Relaxed structures from a DFT study of these cases:
- bulk polar (Pca21) Hf0.5Zr0.5O2; ordered alloy, stress-free
- bulk AlB2-type TiB2; stress-free
- a shorted capacitor of polar (Pca21) Hf0.5Zr0.5O2 (001) between B-ended TiB2(0001) electrodes; 8 cation planes thick, ordered alloy, AlB2-type TiB2 strained to fit the film, abrupt single-domain model

They can include metastable forms, forms that only their symmetry keeps from distorting, and reference structures, such as a clean host or a free molecule. Many lattices were held, and may come from another functional. Learned potentials proposed many of the starting structures, and made any amorphous part.

A periodic stack of film and electrode (80 B, 24 Hf, 96 O, 30 Ti and 24 Zr atoms), relaxed in r2SCAN+rVV10 with its third lattice vector free:
254
Lattice="5.2453 0 0 0.0046 15.1053 0 -2.066 6.8575 31.841" pbc="T T T"
Zr 2.473 12.646 0.209
Hf 4.973 10.096 0.308
O 0.735 1.585 0.554
O 3.406 6.039 0.579
O 0.749 6.676 0.65
O 3.46 0.984 0.736
O 1.409 4.03 0.938
O 0.702 11.744 0.886
O 3.309 11.018 1.022
O 4.074 3.616 1.085
O 1.35 9.034 1.22
O 1.356 14.164 1.22
O 4.022 13.65 1.314
O 3.957 8.582 1.359
Hf 0.114 2.584 2.405
Zr 2.776 4.957 2.409
Hf 0.167 7.619 2.545
Zr 2.796 15.039 2.578
Zr 2.748 9.954 2.703
Hf 0.144 12.684 2.657
O 1.903 1.667 3.08
O 4.534 5.913 3.127
O 1.934 6.651 3.149
O 4.556 0.925 3.22
O 4.567 10.94 3.295
O 1.91 11.726 3.29
O 1.171 3.98 3.612
O 3.819 3.57 3.657
O 3.865 8.563 3.849
O 1.187 8.98 3.814
O 3.85 13.652 3.833
O 1.221 14.09 3.808
Zr 2.432 2.588 4.987
Hf -0.19 4.912 4.978
Zr 2.429 7.597 5.104
Hf -0.195 9.952 5.137
Zr 2.424 12.66 5.143
Hf -0.195 15.004 5.102
O 3.294 5.86 5.646
O 0.663 1.628 5.676
O 0.635 6.629 5.676
O 3.254 10.888 5.696
O 0.628 11.709 5.738
O 3.264 15.965 5.66
O 4.003 3.535 6.231
O 1.358 3.974 6.216
O 3.977 8.558 6.345
O 1.345 8.994 6.334
O 1.332 14.063 6.341
O 3.99 13.625 6.353
Hf 0.151 2.594 7.533
Zr 2.775 4.925 7.541
Hf 0.149 7.631 7.595
Zr 2.775 9.975 7.639
Hf 0.158 12.664 7.637
Zr 2.775 14.993 7.621
O 4.552 5.889 8.202
O 1.941 6.67 8.158
O 4.598 10.89 8.167
O 1.97 11.758 8.153
O 4.568 15.976 8.197
O 1.925 16.754 8.184
O 3.854 3.539 8.788
O 1.208 3.977 8.784
O 3.882 8.558 8.845
O 1.216 9.001 8.849
O 3.868 13.616 8.872
O 1.241 14.065 8.861
Zr 2.423 2.582 10.075
Hf -0.201 4.916 10.062
Zr 2.438 7.629 10.1
Hf -0.198 9.969 10.128
Hf -0.186 14.977 10.111
Zr 2.423 12.64 10.173
O 3.194 10.807 10.526
O 0.566 11.784 10.564
O 3.269 5.856 10.697
O 0.641 6.643 10.7
O 3.272 15.952 10.696
O 0.642 16.739 10.732
O 3.984 3.538 11.338
O 1.34 3.977 11.335
O 3.95 8.535 11.35
O 1.341 9 11.354
O 3.994 13.627 11.389
O 1.302 14.095 11.377
Zr 2.771 4.927 12.593
Hf 0.155 7.635 12.569
Zr 2.798 10.006 12.605
Hf 0.185 12.639 12.636
Zr 2.779 14.996 12.61
Hf 0.157 17.708 12.589
O -0.528 10.74 12.799
O 2.123 11.923 12.756
O -0.656 5.86 13.213
O 1.948 6.68 13.19
O -0.675 15.988 13.25
O 1.953 16.79 13.207
O 3.859 3.541 13.891
O 1.218 3.977 13.897
O 3.945 8.5 13.865
O 1.232 8.994 13.852
O 3.884 13.637 13.894
O 1.293 14.148 13.9
O 0.486 11.923 14.807
O 3.082 10.69 14.899
Hf -0.209 10.037 14.981
Zr 2.4 12.612 15.007
Hf -0.217 4.947 15.07
Zr 2.426 7.676 15.056
Hf -0.217 14.988 15.103
Zr 2.43 17.634 15.098
O 3.245 5.886 15.633
O 0.642 6.68 15.699
O 3.198 15.866 15.677
O 0.567 16.792 15.713
O 3.903 8.533 16.422
O 1.303 9.065 16.407
O 3.896 3.587 16.458
O 1.31 4.016 16.478
O 3.99 13.583 16.471
O 1.195 14.12 16.482
O -0.565 10.872 16.98
O 2.028 11.839 17.02
Zr 2.846 10.085 17.417
Hf 0.152 7.686 17.513
Hf 0.144 17.769 17.539
Zr 2.749 5.067 17.552
Hf 0.213 12.589 17.579
Zr 2.76 14.766 17.65
O -0.521 5.773 17.964
O 2.094 7.011 17.979
O -1.11 16.24 18.083
O 1.666 16.475 18.067
B -0.644 5.654 19.495
B 1.981 7.149 19.504
B 1.872 16.272 19.539
B 3.82 16.238 19.558
B -0.693 8.715 19.675
B 1.048 8.738 19.721
B 1.926 13.171 19.678
B 3.698 13.17 19.653
B 1.922 19.205 19.713
B 3.679 19.181 19.726
B 1.939 10.195 19.77
B 3.671 10.2 19.785
B -0.682 11.677 19.762
B 1.048 11.677 19.78
B -0.638 14.618 19.797
B 1.053 14.633 19.775
B 1.109 5.59 19.908
B 3.739 7.217 19.894
B -0.637 17.796 19.914
B 1.021 17.8 19.905
Ti 2.852 5.663 21.249
Ti 0.233 7.159 21.246
Ti 2.825 14.714 21.225
Ti 2.816 8.672 21.284
Ti 0.183 10.177 21.311
Ti 2.807 11.708 21.316
Ti 0.206 16.193 21.28
Ti 2.816 17.722 21.283
Ti 0.197 13.178 21.352
Ti 0.199 19.285 21.366
B -0.674 5.664 22.906
B 1.079 5.658 22.929
B 1.953 7.163 22.889
B 3.699 7.166 22.915
B -0.673 8.668 22.898
B 1.073 8.672 22.909
B 1.945 10.179 22.904
B 3.692 10.18 22.908
B -0.681 11.689 22.914
B 1.069 11.691 22.917
B 1.947 13.207 22.901
B 3.691 13.206 22.905
B -0.676 14.714 22.9
B 1.074 14.712 22.903
B 1.952 16.223 22.886
B 3.699 16.222 22.888
B -0.67 17.739 22.916
B 1.08 17.736 22.918
B 3.7 19.25 22.923
B 1.956 19.251 22.918
Ti 2.829 5.662 24.522
Ti 0.205 7.165 24.522
Ti 2.821 8.678 24.513
Ti 0.202 10.175 24.511
Ti 2.811 11.696 24.509
Ti 0.194 13.2 24.512
Ti 2.821 14.719 24.506
Ti 0.202 16.22 24.511
Ti 2.825 17.73 24.512
Ti 0.204 19.258 24.532
B -0.67 5.665 26.125
B 1.079 5.668 26.128
B -1.541 7.178 26.117
B 1.956 7.178 26.118
B -0.668 8.683 26.118
B 1.079 8.683 26.119
B -1.553 10.188 26.117
B 1.946 10.189 26.114
B -0.683 11.692 26.113
B 1.066 11.69 26.115
B -1.562 13.199 26.112
B 1.939 13.198 26.104
B -0.681 14.706 26.103
B 1.067 14.705 26.108
B -1.549 16.217 26.117
B 1.946 16.214 26.114
B -0.671 17.734 26.113
B 1.078 17.738 26.117
B -1.541 19.254 26.12
B 1.954 19.252 26.116
Ti 2.856 8.721 27.704
Ti 0.193 10.186 27.717
Ti 2.806 11.697 27.705
Ti 0.157 13.155 27.691
Ti 2.815 14.685 27.742
Ti 0.204 16.196 27.703
Ti 2.829 17.713 27.692
Ti 0.211 19.275 27.718
Ti 2.83 20.792 27.712
Ti 0.213 7.198 27.755
B 1.006 14.619 29.142
B 2.015 7.254 29.182
B 1.096 17.747 29.229
B 1.967 19.22 29.218
B -1.564 7.236 29.285
B -0.638 8.693 29.343
B 1.076 8.664 29.299
B -0.757 11.707 29.32
B 1.936 13.219 29.276
B -0.658 14.655 29.273
B 1.909 16.141 29.346
B -1.502 16.19 29.271
B -0.675 17.73 29.256
B -1.53 19.294 29.264
B -0.702 20.816 29.292
B 1.981 10.135 29.436
B -1.502 10.194 29.374
B 1.007 11.748 29.385
B -1.594 13.199 29.364
B 1.123 20.829 29.368
O -1.064 16.986 30.507
O 1.576 18.474 30.479
O 1.424 10.976 30.585
O -1.158 20.063 30.565
O 1.768 15.924 30.795
O 1.29 20.952 30.819
Zr 0.394 9.351 31.737
Hf 3.053 11.916 31.713
Zr 0.435 14.553 31.8
Hf 2.984 21.818 31.807
